Relaxed crystal structures

AlSiCN (P3m1), relaxed in r2SCANh:
{"group": "P3m1", "cell": {"a": 3.086, "c": 5.009}, "sites": [["Al", "1a", 0, 0, 0], ["Si", "1b", "1/3", "2/3", 0.4892], ["C", "1a", 0, 0, 0.6006], ["N", "1b", "1/3", "2/3", 0.129]]}
